Relaxed structures from a DFT study of interstitial Cu at the Ga core of the 90° Shockley partial in GaAs (F-43m)

They can include metastable forms and reference structures, such as a clean host or a free molecule. Learned potentials proposed many of the starting structures, and made any amorphous part.

The defect in the dipole's cell (As288CuGa288, charge +2, net moment 1 μB), relaxed in r2SCAN:
577
Lattice="19.6274 -19.6999 0.0151 21.968 19.6999 -0.0305 0 0 16.0337" pbc="T T T"
As 15.678 -13.529 0.009
Ga 17.997 -12.705 0.009
As 10.98 -10.26 0.018
As 17.966 -10.245 0.007
Ga 20.285 -9.428 0.005
As 20.321 -6.97 0.006
As 27.199 -6.983 0
Ga 29.504 -6.195 0.018
Ga 8.595 -6.145 0.009
Ga 15.7 -6.144 0.002
Ga 22.639 -6.148 0.002
As 15.824 -3.684 0
As 22.76 -3.689 0.001
As 29.561 -3.739 0.011
Ga 3.811 -2.875 0.007
Ga 18.187 -2.867 0.004
Ga 25.08 -2.86 -0.007
As 18.516 -0.421 0.011
Ga 1.103 0.426 0.016
Ga 20.846 0.427 -0.01
As 35.445 2.827 0.001
As 21.137 2.874 -0.003
Ga 23.471 3.71 -0.007
Ga 37.755 3.714 -0.015
Ga 16.655 3.766 -0.002
As 30.6 6.102 0.028
As 16.711 6.196 0.004
As 23.579 6.164 -0.004
Ga 19.008 6.998 -0.004
Ga 25.91 6.973 0
Ga 32.937 6.951 -0.004
As 12.132 9.422 -0.015
As 19.023 9.443 0.001
As 25.945 9.434 -0.004
Ga 14.43 10.213 0.024
Ga 28.271 10.249 0.007
Ga 21.321 10.267 -0.009
As 21.281 12.722 -0.012
As 28.245 12.716 -0.012
Ga 16.688 13.467 -0.011
Ga 23.583 13.542 -0.017
As 23.474 16 -0.027
Ga 18.85 16.801 -0.023
As 3.459 -0.418 0.063
Ga 30.585 3.617 0.083
As 14.404 12.65 0.067
Ga 31.872 -3.013 0.214
Ga 14.003 0.635 0.227
As 32.431 -0.624 0.723
Ga 11.726 0.699 1.141
As 34.725 -0.616 1.738
As 12.225 -3.572 1.876
As 28.788 -0.474 1.946
Ga 24.323 0.429 1.932
As 10.95 2.957 1.885
Ga 8.701 7.026 1.945
As 16.983 -16.813 2.008
Ga 19.283 -15.976 2.011
As 19.167 -13.526 2.01
As 26.047 -13.498 1.991
Ga 14.468 -12.745 2.014
Ga 21.469 -12.704 2.007
As 14.464 -10.262 2.009
As 21.436 -10.252 2.006
As 28.305 -10.248 1.99
Ga 30.615 -9.499 2
Ga 9.815 -9.409 2.026
Ga 16.798 -9.433 2.014
Ga 23.738 -9.426 2.006
As 30.605 -7.075 2.007
As 16.838 -6.964 2.019
As 23.767 -6.976 2.005
As 9.826 -6.916 2.011
Ga 19.175 -6.151 2.012
Ga 26.071 -6.169 2.001
Ga 12.172 -6.067 1.951
As 5.026 -3.675 2.018
As 19.302 -3.69 2.018
As 26.164 -3.714 1.997
Ga 35.106 -3.034 2.006
Ga 7.362 -2.861 2.045
Ga 21.641 -2.856 2.002
Ga 28.468 -2.93 2.011
Ga 14.67 -2.833 1.986
As 21.965 -0.408 1.986
Ga 17.487 0.425 2.044
Ga 39.274 0.436 1.967
Ga 4.594 0.484 2.049
As 4.235 2.911 1.996
As 17.71 2.877 2.006
As 24.633 2.874 1.986
Ga 34.154 3.572 2.006
Ga 20.022 3.705 2.004
Ga 27.007 3.669 1.996
Ga 6.496 3.767 1.951
Ga 13.21 3.849 1.964
As 27.085 6.137 1.998
As 34.1 6.072 1.992
As 20.126 6.159 2.002
As 13.266 6.259 1.997
Ga 29.434 6.936 2.038
Ga 15.578 6.996 2.008
Ga 22.436 6.989 2.001
As 15.581 9.428 2.024
As 22.471 9.447 1.999
As 29.46 9.423 2.012
Ga 17.873 10.246 2.006
Ga 24.786 10.268 1.998
As 17.833 12.692 2.005
As 24.76 12.732 1.991
Ga 20.118 13.526 1.993
Ga 27.079 13.555 1.995
As 20.008 15.98 1.981
Ga 22.287 16.817 1.976
As 21.967 19.275 1.98
Ga 32.89 -6.298 2.114
As 15.176 -0.412 2.074
As 31.707 2.772 2.136
As 32.853 -3.868 2.239
As 7.07 -0.387 2.167
Cu 9.54 0.126 2.281
Ga 31.032 0.397 2.452
As 11.573 -0.381 3.653
Ga 11.123 -2.815 3.936
As 38.079 -0.427 3.909
Ga 27.642 0.406 3.901
Ga 35.692 0.417 3.875
Ga 9.867 3.832 3.932
As 9.849 6.252 3.946
As 20.441 -16.817 4.013
Ga 22.722 -15.972 4.026
As 15.674 -13.541 4.013
As 22.615 -13.529 4.014
Ga 17.995 -12.714 4.013
Ga 24.904 -12.711 4.008
As 10.979 -10.27 4.025
As 17.968 -10.256 4.012
As 24.864 -10.268 4.007
Ga 27.158 -9.469 3.999
Ga 13.301 -9.397 4.005
Ga 20.286 -9.436 4.01
As 20.325 -6.98 4.01
As 27.156 -7.039 4.005
As 13.321 -6.905 3.987
Ga 29.466 -6.33 4.011
Ga 22.638 -6.151 4.007
Ga 8.663 -6.062 4.026
Ga 15.678 -6.116 4.021
As 29.458 -3.916 4
As 36.238 -3.765 4.029
As 22.757 -3.696 4.002
As 8.676 -3.555 4.029
As 15.772 -3.646 4.033
Ga 3.795 -2.888 4.013
Ga 25.072 -2.873 3.998
Ga 18.158 -2.85 4.018
As 3.471 -0.426 4.01
As 25.342 -0.421 3.972
Ga 1.134 0.432 3.986
Ga 20.865 0.426 4.021
Ga 13.999 0.455 4.016
As 28.146 2.828 4.023
As 14.267 2.904 3.956
As 21.149 2.875 4.003
As 35.416 2.858 3.993
As 7.585 3.023 3.998
Ga 16.585 3.7 4.002
Ga 23.484 3.704 3.994
Ga 37.753 3.702 3.975
As 16.677 6.15 4.012
As 23.591 6.164 3.999
Ga 32.938 6.937 4.006
Ga 12.142 7.035 4.005
Ga 18.982 6.969 4.005
Ga 25.923 6.982 4
As 19.011 9.419 4.006
As 12.129 9.456 4.01
As 25.964 9.451 3.999
Ga 14.441 10.203 4.038
Ga 21.31 10.254 4.003
Ga 28.294 10.281 4.008
As 21.274 12.71 3.997
As 28.295 12.766 3.996
Ga 16.69 13.486 4.017
Ga 23.575 13.532 3.993
As 23.463 15.99 3.982
Ga 18.853 16.821 3.977
As 18.507 -0.405 4.077
Ga 30.568 3.608 4.131
As 30.594 6.094 4.071
As 14.423 12.629 4.078
Ga 31.667 -3.041 4.242
Ga 8.059 0.657 4.287
As 31.15 -0.638 4.77
Ga 10.449 0.635 5.558
As 28.847 -0.621 5.76
As 34.777 -0.479 5.922
Ga 39.254 0.425 5.92
As 10.944 2.986 5.933
As 16.961 -16.821 6.012
Ga 19.269 -15.989 6.017
As 19.158 -13.536 6.019
As 26.045 -13.49 6.025
Ga 14.505 -12.703 6.017
Ga 21.462 -12.712 6.021
As 21.428 -10.26 6.018
As 14.482 -10.235 6.006
As 28.308 -10.249 6.003
Ga 30.61 -9.473 6.031
Ga 9.815 -9.414 6.031
Ga 16.813 -9.423 6.014
Ga 23.729 -9.437 6.01
As 16.851 -6.963 6.01
As 23.753 -6.99 6.012
As 30.603 -7.047 6.038
As 9.824 -6.922 6.032
Ga 19.185 -6.15 6.012
Ga 26.057 -6.199 6.011
Ga 12.168 -6.074 6.011
As 26.124 -3.754 6.01
As 5.003 -3.703 6.015
As 19.312 -3.695 6.008
As 12.217 -3.579 6.011
Ga 28.424 -3.025 5.985
Ga 7.32 -2.861 6.015
Ga 21.649 -2.862 6.008
Ga 35.079 -2.942 6.015
Ga 14.626 -2.784 6.05
As 21.978 -0.415 6.015
Ga 4.512 0.441 6.024
Ga 24.3 0.44 5.995
As 4.237 2.891 6.008
As 17.685 2.87 6.011
As 24.616 2.883 6.007
Ga 13.257 3.749 5.991
Ga 20.01 3.693 6.003
Ga 26.974 3.697 6
Ga 34.234 3.689 6.035
Ga 6.493 3.777 6.039
As 13.258 6.187 5.997
As 20.119 6.151 6.008
As 27.073 6.157 6.012
As 34.153 6.15 6.009
Ga 8.707 7.018 5.971
Ga 15.562 6.975 6.021
Ga 22.433 6.978 6.003
Ga 29.417 6.964 6.047
As 15.576 9.412 6.039
As 22.468 9.437 6.005
As 29.453 9.441 6.021
Ga 17.872 10.228 6.011
Ga 24.783 10.254 6.003
As 17.841 12.673 6.008
As 24.751 12.716 5.997
Ga 20.119 13.533 5.999
Ga 27.068 13.535 5.997
As 20.01 15.991 5.985
Ga 22.292 16.827 5.985
As 21.987 19.287 5.954
Ga 32.899 -6.286 6.092
As 6.822 -0.422 6.086
Ga 17.291 0.431 6.057
As 31.907 2.824 6.149
As 32.867 -3.853 6.171
As 14.861 -0.324 6.171
Ga 32.55 0.443 6.458
As 10.167 -0.422 7.759
Ga 10.823 -2.824 7.934
As 25.5 -0.419 7.936
Ga 27.895 0.419 7.896
Ga 35.932 0.392 7.875
As 20.432 -16.821 8.02
Ga 22.717 -15.986 8.028
As 15.678 -13.529 8.025
As 22.621 -13.532 8.021
Ga 17.997 -12.705 8.026
Ga 24.9 -12.668 8.019
As 10.98 -10.26 8.039
As 17.966 -10.246 8.023
As 24.876 -10.228 8.016
Ga 13.311 -9.422 8.015
Ga 20.285 -9.428 8.022
Ga 27.179 -9.428 8.007
As 20.321 -6.97 8.022
As 27.2 -6.983 8.016
As 13.351 -6.947 7.994
Ga 29.504 -6.195 8.035
Ga 8.592 -6.141 8.036
Ga 15.698 -6.138 8.014
Ga 22.638 -6.148 8.018
As 36.23 -3.791 8.002
As 8.505 -3.679 8.041
As 15.821 -3.678 8.006
As 22.76 -3.688 8.016
As 29.561 -3.739 8.028
Ga 3.813 -2.869 8.029
Ga 18.183 -2.864 8.013
Ga 25.08 -2.86 8.009
As 18.507 -0.418 8.003
As 38.231 -0.435 7.956
Ga 1.126 0.424 8.017
Ga 20.838 0.427 7.992
As 35.446 2.826 8.017
As 7.627 2.895 8.012
As 21.135 2.873 8.01
As 28.182 2.857 7.981
As 14.362 3.006 8.019
Ga 23.469 3.709 8.008
Ga 37.755 3.714 8.001
Ga 9.864 3.803 7.967
Ga 16.647 3.762 8.02
As 30.599 6.101 8.046
As 9.839 6.227 7.972
As 16.711 6.194 8.024
As 23.578 6.163 8.012
Ga 12.14 6.998 8.002
Ga 19.007 6.998 8.015
Ga 25.909 6.973 8.017
Ga 32.937 6.951 8.015
As 12.133 9.423 8.006
As 19.024 9.443 8.018
As 25.944 9.434 8.013
Ga 14.431 10.215 8.044
Ga 28.27 10.25 8.026
Ga 21.322 10.268 8.009
As 21.282 12.723 8.004
As 28.243 12.716 8.011
Ga 16.689 13.469 8.006
Ga 23.585 13.543 8.002
As 23.477 16.001 7.991
Ga 18.851 16.801 7.992
As 3.486 -0.411 8.064
Ga 7.889 0.427 8.109
Ga 30.585 3.617 8.1
As 14.405 12.651 8.085
Ga 31.873 -3.013 8.231
Ga 13.875 0.628 8.288
As 32.432 -0.624 8.74
Ga 11.65 0.627 9.37
As 34.728 -0.615 9.753
As 12.245 -3.579 9.885
Ga 24.319 0.429 9.944
As 10.972 2.946 9.932
As 16.982 -16.814 10.022
Ga 19.283 -15.979 10.027
As 19.168 -13.528 10.025
As 26.041 -13.494 10.006
Ga 14.469 -12.745 10.031
Ga 21.47 -12.706 10.023
As 14.465 -10.262 10.026
As 21.436 -10.253 10.022
As 28.303 -10.245 10.008
Ga 30.614 -9.498 10.02
Ga 9.815 -9.402 10.046
Ga 16.798 -9.43 10.029
Ga 23.736 -9.425 10.022
As 30.605 -7.073 10.025
As 16.837 -6.961 10.032
As 23.765 -6.975 10.021
As 9.828 -6.908 10.034
Ga 26.07 -6.168 10.017
Ga 12.177 -6.065 9.966
Ga 19.174 -6.147 10.026
As 5.021 -3.677 10.041
As 19.299 -3.686 10.029
As 26.162 -3.713 10.014
Ga 35.107 -3.034 10.022
Ga 21.638 -2.854 10.016
Ga 28.467 -2.929 10.028
Ga 14.686 -2.81 9.996
As 28.787 -0.473 9.963
As 21.96 -0.406 9.993
Ga 17.497 0.42 10.043
Ga 39.28 0.435 9.975
As 4.231 2.877 10.015
As 17.717 2.874 10.021
As 24.632 2.875 10.001
Ga 34.154 3.571 10.022
Ga 20.022 3.705 10.019
Ga 27.006 3.669 10.012
Ga 6.476 3.77 9.986
Ga 13.214 3.839 9.992
As 27.085 6.138 10.015
As 34.101 6.071 10.01
As 20.128 6.158 10.019
As 13.273 6.252 10.022
Ga 8.696 7.029 9.97
Ga 15.579 6.997 10.028
Ga 22.436 6.989 10.018
As 15.583 9.429 10.042
As 22.471 9.447 10.016
As 29.46 9.426 10.029
Ga 17.873 10.247 10.023
Ga 24.785 10.268 10.016
As 17.833 12.693 10.021
As 24.759 12.73 10.01
Ga 20.118 13.527 10.01
Ga 27.075 13.559 10.017
As 20.007 15.98 9.996
Ga 22.286 16.818 9.992
As 21.973 19.277 9.981
Ga 32.89 -6.297 10.132
Ga 7.337 -2.807 10.082
As 15.206 -0.398 10.066
Ga 4.633 0.431 10.08
Ga 29.434 6.938 10.056
As 7.009 -0.351 10.225
As 31.707 2.771 10.152
As 32.854 -3.867 10.256
Ga 31.032 0.398 10.469
As 11.767 -0.368 11.676
Ga 11.181 -2.759 11.936
As 38.086 -0.426 11.923
Ga 27.639 0.406 11.917
Ga 35.697 0.417 11.891
Ga 9.849 3.824 11.949
As 20.433 -16.82 12.029
Ga 22.717 -15.983 12.031
As 15.675 -13.541 12.03
As 22.612 -13.535 12.028
Ga 17.996 -12.713 12.028
Ga 24.899 -12.708 12.022
As 10.981 -10.269 12.041
As 17.968 -10.254 12.028
As 24.861 -10.265 12.024
Ga 27.154 -9.466 12.015
Ga 13.302 -9.394 12.023
Ga 20.286 -9.434 12.026
As 20.323 -6.976 12.026
As 27.155 -7.036 12.022
As 13.324 -6.903 12.003
Ga 29.465 -6.328 12.027
Ga 15.68 -6.113 12.036
Ga 22.636 -6.149 12.024
Ga 8.669 -6.018 12.041
As 29.457 -3.915 12.017
As 36.239 -3.764 12.046
As 22.754 -3.693 12.019
As 15.778 -3.644 12.045
As 8.698 -3.505 12.042
Ga 3.777 -2.883 12.03
Ga 25.069 -2.872 12.014
Ga 18.162 -2.848 12.034
As 3.43 -0.426 12.022
As 25.337 -0.419 11.988
Ga 1.116 0.427 12.002
Ga 20.873 0.426 12.035
As 28.145 2.828 12.039
As 14.29 2.879 11.972
As 21.153 2.876 12.019
As 35.417 2.858 12.009
As 7.569 3.008 12.006
Ga 16.587 3.696 12.017
Ga 23.486 3.706 12.011
Ga 37.753 3.702 11.991
As 16.683 6.147 12.028
As 9.845 6.249 11.962
As 23.594 6.166 12.016
Ga 32.939 6.937 12.023
Ga 12.136 7.032 12.02
Ga 18.984 6.968 12.022
Ga 25.925 6.986 12.016
As 19.011 9.418 12.022
As 12.129 9.454 12.027
As 25.967 9.456 12.015
Ga 21.309 10.252 12.02
Ga 28.298 10.292 12.024
As 21.27 12.707 12.014
As 28.304 12.779 12.013
Ga 16.69 13.486 12.033
Ga 23.57 13.529 12.01
As 23.452 15.984 11.999
Ga 18.853 16.821 11.993
As 18.523 -0.405 12.083
Ga 14.063 0.411 12.054
Ga 30.568 3.609 12.147
As 30.594 6.095 12.088
Ga 14.44 10.203 12.054
As 14.423 12.63 12.095
Ga 31.667 -3.04 12.259
Ga 8.046 0.62 12.29
As 31.149 -0.637 12.787
Ga 10.29 0.638 13.307
As 28.845 -0.621 13.777
As 34.78 -0.479 13.938
Ga 39.25 0.424 13.942
As 10.942 2.937 13.927
As 16.958 -16.822 14.03
Ga 19.266 -15.989 14.032
As 19.157 -13.535 14.036
As 26.038 -13.489 14.038
Ga 14.506 -12.702 14.034
Ga 21.461 -12.712 14.032
As 21.427 -10.259 14.033
As 14.483 -10.234 14.024
As 28.305 -10.246 14.018
Ga 30.608 -9.472 14.045
Ga 9.816 -9.408 14.043
Ga 16.813 -9.422 14.031
Ga 23.728 -9.437 14.027
As 16.851 -6.961 14.027
As 23.752 -6.989 14.03
As 9.828 -6.914 14.039
Ga 26.056 -6.197 14.028
Ga 12.172 -6.064 14.026
Ga 19.184 -6.148 14.031
As 26.123 -3.752 14.027
As 4.995 -3.709 14.025
As 19.311 -3.692 14.028
As 12.229 -3.57 14.023
Ga 28.423 -3.024 14.002
Ga 21.648 -2.86 14.027
Ga 35.08 -2.942 14.032
Ga 7.301 -2.837 14.018
As 21.975 -0.413 14.037
Ga 4.453 0.427 14.049
Ga 24.298 0.441 14.015
As 4.224 2.886 14.02
As 17.697 2.872 14.027
As 24.616 2.884 14.024
Ga 13.234 3.731 13.976
Ga 20.017 3.695 14.021
Ga 26.974 3.698 14.017
Ga 6.478 3.777 14.02
As 13.258 6.174 14.006
As 20.123 6.152 14.025
As 27.074 6.158 14.028
As 34.154 6.15 14.025
Ga 8.701 7.021 13.977
Ga 15.558 6.97 14.031
Ga 22.435 6.978 14.02
As 22.468 9.436 14.021
As 29.455 9.444 14.036
Ga 17.87 10.226 14.026
Ga 24.782 10.253 14.019
As 17.839 12.671 14.025
As 24.748 12.713 14.012
Ga 20.117 13.531 14.016
Ga 27.063 13.534 14.009
As 20.006 15.989 14.003
Ga 22.286 16.826 14.002
As 21.979 19.287 13.977
As 30.602 -7.046 14.054
Ga 32.899 -6.285 14.108
Ga 14.642 -2.796 14.072
As 6.726 -0.422 14.07
Ga 17.347 0.428 14.081
Ga 34.235 3.689 14.052
Ga 29.418 6.966 14.064
As 15.575 9.408 14.054
As 32.867 -3.853 14.188
As 14.956 -0.345 14.185
As 31.908 2.824 14.166
Ga 32.552 0.443 14.473
As 10.172 -0.412 15.652
Ga 10.824 -2.812 15.94
Ga 27.895 0.419 15.913
Ga 35.931 0.392 15.895
Ga 9.856 3.801 15.924
As 20.429 -16.819 16.04
Ga 22.711 -15.977 16.027
As 22.619 -13.526 16.038
Ga 24.901 -12.671 16.032
As 24.877 -10.23 16.034
Ga 13.31 -9.42 16.033
Ga 27.179 -9.428 16.023
As 13.35 -6.943 16.011
As 36.229 -3.792 16.02
As 8.511 -3.683 16.031
As 25.5 -0.419 15.955
As 38.229 -0.435 15.979
Ga 7.864 0.432 16.014
As 7.618 2.898 15.999
As 28.183 2.857 15.998
As 14.36 3.026 16.022
As 9.835 6.225 15.976
Ga 12.137 6.996 16.002
